Relaxed point defects in BaNiO2 (Cmcm)

Each is one defect in a periodic cell, named by the atoms that it adds and removes. Nearby atoms may have rearranged, and its site needn't be the most stable one. Unless it was free, the lattice is the bulk crystal's, which may come from another functional.

Ba in place of one O atom (Ba17Ni16O31, charge +1, atomic moments summing to 1.1 μB), loosely relaxed in r2SCAN+rVV10:
64
Lattice="5.6701 -9.2272 0 5.6701 9.2272 0 5.6701 0 9.4374" pbc="T T T"
Ni 8.506 -4.545 0.009
Ni 5.731 -9.056 0.05
Ba 5.253 -5.872 1.179
O 7.237 -3.81 1.179
O 3.952 -3.721 1.176
Ba 2.761 -1.43 1.178
Ba 8.607 -1.388 1.177
O 4.406 0.73 1.179
O 6.905 0.715 1.177
O 10.081 0.928 1.178
Ba 2.35 2.029 1.175
Ba 5.74 3.181 1.178
O 4.091 5.415 1.179
O 7.156 5.397 1.178
Ni 8.506 -4.546 2.349
Ni 11.401 0.171 2.306
Ni 5.656 -0.019 2.368
Ni 8.409 4.682 2.371
O 7.26 -5.45 3.443
O 12.658 -0.663 3.429
O 9.752 -5.402 3.471
Ba 5.67 -3.171 3.532
Ba 11.335 -3.154 3.517
O 6.903 -0.772 3.532
Ba 8.527 1.379 3.467
O 7.22 3.855 3.546
O 9.695 3.908 3.508
O 10.021 -0.882 3.621
O 4.409 -0.757 3.556
Ba 8.583 -7.871 4.172
Ni 11.365 -0.078 4.643
Ni 8.5 -4.709 4.676
Ni 5.674 -0.068 4.745
Ni 8.47 4.56 4.742
O 7.238 -3.946 5.83
Ba 8.523 -1.563 5.763
O 10.124 0.673 5.8
O 9.737 -3.967 5.863
O 6.929 0.666 5.869
O 12.599 0.666 5.923
Ba 5.688 3.157 5.932
Ba 11.354 3.154 5.861
O 9.737 5.26 5.928
O 4.453 0.673 5.992
O 7.239 5.281 5.964
Ba 8.522 7.661 6.031
Ni 8.47 -4.668 7.049
Ni 11.343 -0.068 7.046
Ni 5.694 -0.076 7.15
Ni 8.5 4.519 7.117
Ba 8.582 1.36 7.62
O 15.691 -0.881 8.172
O 10.078 -0.756 8.238
O 12.889 3.854 8.246
O 9.695 -5.321 8.283
Ba 11.342 -3.169 8.259
O 12.571 -0.771 8.259
Ba 14.196 1.377 8.327
O 9.752 3.827 8.321
Ba 11.331 6.073 8.277
O 12.93 -5.448 8.352
O 6.987 -0.66 8.363
Ni 11.325 -0.018 9.425
Ni 14.078 4.682 9.42

Ba in place of one O atom (Ba17Ni16O31, charge -1, atomic moments summing to 0.9 μB), loosely relaxed in r2SCAN+rVV10:
64
Lattice="5.6701 -9.2272 0 5.6701 9.2272 0 5.6701 0 9.4374" pbc="T T T"
Ni 8.504 -4.445 0.019
Ni 5.65 0.032 0.001
Ni 5.799 -9.002 0.06
O 4.033 -3.635 1.059
O 7.181 -3.649 1.098
O 4.162 5.541 1.091
O 7.14 5.485 1.076
Ba 5.238 -5.827 1.228
Ba 2.762 -1.416 1.181
Ba 8.623 -1.362 1.172
O 4.409 0.772 1.206
O 6.908 0.763 1.189
O 10.129 0.951 1.179
Ba 2.436 2.237 1.215
Ba 5.776 3.25 1.234
Ni 11.438 0.161 2.306
Ni 8.519 -4.412 2.362
Ni 5.661 -0.006 2.372
Ni 8.416 4.684 2.378
O 7.208 -5.572 3.479
O 9.793 -5.547 3.521
Ba 5.677 -3.217 3.468
Ba 11.333 -3.212 3.465
O 4.412 -0.785 3.536
O 6.902 -0.781 3.529
O 12.631 -0.737 3.457
Ba 8.536 1.392 3.481
O 10.005 -0.917 3.622
O 7.183 3.749 3.648
O 9.766 3.809 3.612
Ba 8.555 -7.922 4.164
Ni 8.494 -4.788 4.64
Ni 5.663 -0.101 4.742
Ni 11.338 -0.129 4.655
Ni 8.48 4.511 4.758
Ba 8.505 -1.601 5.739
O 7.234 -3.982 5.798
O 9.73 -3.993 5.827
O 10.094 0.643 5.806
Ba 11.339 3.132 5.815
O 6.911 0.632 5.872
O 12.576 0.634 5.923
Ba 5.673 3.14 5.868
O 4.434 0.639 5.983
O 9.738 5.244 5.958
O 7.236 5.257 5.978
Ba 8.501 7.625 6.028
Ni 8.472 -4.689 7.029
Ni 5.669 -0.098 7.148
Ni 11.321 -0.062 7.062
Ni 8.492 4.501 7.145
Ba 8.543 1.364 7.626
O 15.661 -0.879 8.168
O 12.897 3.845 8.245
O 9.709 -5.333 8.264
Ba 11.329 -3.168 8.28
O 6.972 -0.676 8.346
O 10.061 -0.72 8.273
O 12.561 -0.734 8.275
Ba 14.211 1.405 8.316
Ba 11.333 6.063 8.272
O 12.92 -5.431 8.398
O 9.735 3.81 8.372
Ni 8.43 -4.514 9.406

Ni in place of one O atom (Ba16Ni17O31, charge -2, atomic moments summing to 4.2 μB), loosely relaxed in r2SCAN+rVV10:
64
Lattice="5.6701 -9.2272 0 5.6701 9.2272 0 5.6701 0 9.4374" pbc="T T T"
Ni 0.056 0.033 0.04
Ni 5.598 -0.011 0.006
Ba 5.694 -6.038 1.181
O 4.077 -3.938 1.179
O 7.246 -3.827 1.184
Ba 2.944 -1.524 1.186
Ba 8.474 -1.379 1.179
O 10.096 0.841 1.183
O 6.87 0.859 1.181
Ni 1.913 0.991 1.176
O 3.807 1.138 1.178
Ba 5.549 3.128 1.181
O 7.243 5.304 1.181
O 4.076 5.414 1.182
Ni 11.4 0.029 2.325
Ni 8.5 -4.569 2.369
Ni 5.605 -0.016 2.355
Ni 8.49 4.549 2.363
O 9.764 -5.315 3.546
Ba 5.652 -3.171 3.547
Ba 11.365 -3.156 3.484
Ba 8.488 1.373 3.465
O 9.751 3.821 3.545
O 7.26 -5.324 3.559
O 4.37 -0.81 3.606
O 6.959 -0.848 3.632
O 10.038 -0.847 3.634
O 12.627 -0.758 3.556
O 7.242 3.825 3.557
Ba 8.543 -7.762 3.815
Ni 8.512 -4.589 4.733
Ni 5.668 -0.033 4.721
Ni 11.34 -0.019 4.696
Ni 8.501 4.581 4.714
O 7.248 -3.872 5.918
O 9.767 -3.88 5.927
Ba 8.511 -1.454 5.868
O 4.427 0.759 5.919
O 6.914 0.754 5.889
O 10.097 0.759 5.877
O 12.585 0.754 5.909
Ba 5.685 3.179 5.893
Ba 11.349 3.178 5.907
O 9.767 5.346 5.87
O 7.249 5.354 5.88
Ba 8.51 7.77 5.935
Ni 8.5 -4.647 7.082
Ni 5.668 -0.017 7.102
Ni 11.337 -0.032 7.077
Ni 8.512 4.64 7.067
Ba 8.545 1.468 7.977
O 9.749 -5.407 8.25
O 12.93 -5.321 8.244
O 10.036 -0.809 8.191
O 12.624 -0.846 8.169
O 15.707 -0.844 8.165
O 6.952 -0.749 8.247
O 12.911 3.826 8.241
Ba 11.326 -3.169 8.253
Ba 14.156 1.367 8.338
O 9.763 3.915 8.253
Ba 11.359 6.076 8.317
Ni 14.169 -4.566 9.432
Ni 14.159 4.548 9.435

Ni in place of one O atom (Ba16Ni17O31, charge -4, atomic moments summing to 2.2 μB), loosely relaxed in r2SCAN+rVV10:
64
Lattice="5.6701 -9.2272 0 5.6701 9.2272 0 5.6701 0 9.4374" pbc="T T T"
Ni 5.744 -0.088 0.049
Ni 8.479 4.607 0.02
Ni 5.663 9.173 0.015
O 4.125 -3.79 1.09
O 7.174 5.408 1.094
Ba 5.564 -6.009 1.223
O 7.238 -3.899 1.179
Ba 8.489 -1.469 1.209
Ba 2.943 -1.446 1.163
O 10.08 0.727 1.182
O 6.988 0.787 1.183
Ni 1.631 1.042 1.184
O 3.165 1.947 1.184
Ba 5.535 3.038 1.194
O 4.077 5.349 1.177
Ni 5.741 -0.097 2.317
Ni 11.334 -0.065 2.345
Ni 8.499 -4.59 2.387
Ni 8.472 4.563 2.359
Ba 11.428 -3.203 3.427
Ba 5.619 -3.182 3.503
O 4.418 -0.752 3.48
O 12.632 -0.754 3.537
Ba 8.487 1.345 3.494
O 7.258 -5.308 3.601
O 9.768 -5.288 3.592
O 7.182 3.706 3.644
O 9.815 3.707 3.616
O 7.067 -0.984 3.702
O 10.069 -0.879 3.677
Ba 8.578 -7.739 3.815
Ni 5.7 -0.042 4.688
Ni 11.365 -0.026 4.723
Ni 8.508 4.527 4.69
Ni 8.514 -4.565 4.768
O 7.257 5.374 5.835
O 9.775 5.367 5.832
Ba 8.524 -1.464 5.884
O 10.11 0.748 5.891
O 4.43 0.773 5.922
O 6.958 0.774 5.895
O 12.62 0.777 5.902
Ba 5.701 3.18 5.899
Ba 11.347 3.181 5.872
Ba 8.533 7.775 5.878
O 7.252 -3.873 5.97
O 9.771 -3.879 5.975
Ni 8.516 4.671 7.032
Ni 8.505 -4.676 7.118
Ni 5.693 -0.009 7.071
Ni 11.38 -0.034 7.106
Ba 8.573 1.488 7.993
O 12.746 -0.94 8.073
O 10.058 8.382 8.125
O 12.927 -5.316 8.194
O 9.771 3.929 8.202
O 9.75 -5.429 8.296
Ba 11.331 -3.168 8.269
O 10.104 -0.752 8.302
O 6.957 -0.747 8.257
Ba 14.167 1.347 8.315
O 12.911 3.8 8.276
Ba 11.374 6.054 8.324
Ni 8.498 4.627 9.41

Ni in place of one O atom (Ba16Ni17O31, charge -1, atomic moments summing to 3.1 μB), relaxed in r2SCAN+rVV10:
64
Lattice="5.6701 -9.2272 0 5.6701 9.2272 0 5.6701 0 9.4374" pbc="T T T"
Ni 0.056 0.011 0.012
Ni 5.566 -0.008 0.033
Ba 5.705 -6.054 1.181
O 4.078 -3.959 1.181
O 7.23 -3.83 1.182
Ba 2.922 -1.574 1.184
Ba 8.465 -1.391 1.183
O 10.156 0.758 1.182
Ni 1.924 0.926 1.18
O 6.854 0.88 1.181
O 3.842 1.063 1.179
Ba 5.53 3.144 1.181
O 7.234 5.292 1.182
O 4.062 5.427 1.18
Ni 5.568 -0.009 2.328
Ni 11.396 0.008 2.349
Ni 8.488 -4.566 2.366
Ni 8.485 4.542 2.365
O 9.757 -5.312 3.539
Ba 11.352 -3.154 3.505
Ba 8.484 1.393 3.471
O 7.254 -5.329 3.557
Ba 5.654 -3.182 3.55
O 4.361 -0.814 3.595
O 6.951 -0.839 3.577
O 10.086 -0.77 3.605
O 12.622 -0.736 3.554
O 7.235 3.835 3.564
O 9.744 3.821 3.551
Ba 8.531 -7.749 3.824
Ni 8.509 -4.586 4.727
Ni 5.675 -0.029 4.679
Ni 11.362 -0.008 4.733
Ni 8.498 4.589 4.72
O 6.932 0.744 5.839
O 7.249 -3.863 5.914
O 9.764 -3.874 5.92
Ba 8.52 -1.457 5.862
O 4.446 0.75 5.89
O 10.116 0.75 5.907
Ba 5.676 3.185 5.892
Ba 11.349 3.185 5.908
O 7.249 5.365 5.886
O 9.765 5.354 5.878
Ba 8.519 7.772 5.935
O 12.601 0.743 5.957
Ni 8.497 -4.638 7.08
Ni 5.692 -0.006 7.064
Ni 11.344 -0.029 7.119
Ni 8.509 4.643 7.072
Ba 8.532 1.479 7.976
O 9.744 -5.406 8.248
O 12.924 -5.328 8.243
O 10.029 -0.813 8.204
O 12.621 -0.838 8.222
O 15.757 -0.768 8.194
O 6.953 -0.729 8.245
O 12.904 3.836 8.237
Ba 11.321 -3.181 8.25
Ba 14.154 1.395 8.328
O 9.757 3.917 8.259
Ba 11.355 6.076 8.296
Ni 14.158 -4.565 9.433
Ni 14.155 4.542 9.435

Ni in place of one O atom (Ba16Ni17O31, charge -3, atomic moments summing to 3.1 μB), loosely relaxed in r2SCAN+rVV10:
64
Lattice="5.6701 -9.2272 0 5.6701 9.2272 0 5.6701 0 9.4374" pbc="T T T"
Ni 5.744 -0.09 0.001
Ni 11.351 0.016 0.047
Ni 8.486 4.619 0.015
O 4.138 -3.785 1.085
O 7.183 5.438 1.094
Ba 5.592 -5.999 1.208
O 7.256 -3.858 1.181
Ba 2.948 -1.457 1.169
Ba 8.538 -1.437 1.192
O 6.925 0.78 1.183
O 10.056 0.826 1.184
Ni 1.75 1.05 1.178
O 3.512 1.495 1.187
Ba 5.591 3.106 1.192
O 4.086 5.366 1.179
Ni 11.357 0 2.315
Ni 8.505 -4.578 2.379
Ni 5.741 -0.1 2.361
Ni 8.481 4.58 2.355
Ba 11.431 -3.192 3.443
Ba 5.605 -3.195 3.515
O 12.625 -0.755 3.526
Ba 8.51 1.384 3.496
O 7.262 -5.306 3.578
O 9.768 -5.297 3.57
O 10.027 -0.904 3.643
O 4.406 -0.774 3.552
O 7.183 3.718 3.643
O 9.817 3.729 3.623
O 6.978 -0.883 3.697
Ba 8.565 -7.746 3.806
Ni 5.67 -0.039 4.741
Ni 11.331 -0.043 4.674
Ni 8.505 4.531 4.701
Ni 8.515 -4.577 4.755
O 9.77 5.359 5.848
O 7.25 -3.882 5.95
Ba 8.515 -1.472 5.881
O 4.419 0.748 5.931
O 6.91 0.731 5.922
O 10.085 0.735 5.858
O 12.575 0.744 5.868
Ba 5.702 3.18 5.899
Ba 11.334 3.179 5.879
O 7.252 5.363 5.858
Ba 8.51 7.757 5.906
O 9.767 -3.888 5.96
Ni 8.516 4.659 7.048
Ni 8.503 -4.674 7.112
Ni 5.658 -0.025 7.121
Ni 11.34 -0.023 7.054
Ba 8.563 1.485 7.977
O 12.658 -0.852 8.098
O 12.932 -5.316 8.221
O 15.684 -0.866 8.154
O 10.083 -0.764 8.245
O 9.77 3.917 8.226
O 9.755 -5.418 8.282
Ba 11.32 -3.178 8.263
O 6.944 -0.74 8.273
Ba 14.179 1.376 8.324
O 12.911 3.806 8.274
Ba 11.378 6.061 8.313
Ni 14.175 -4.59 9.421
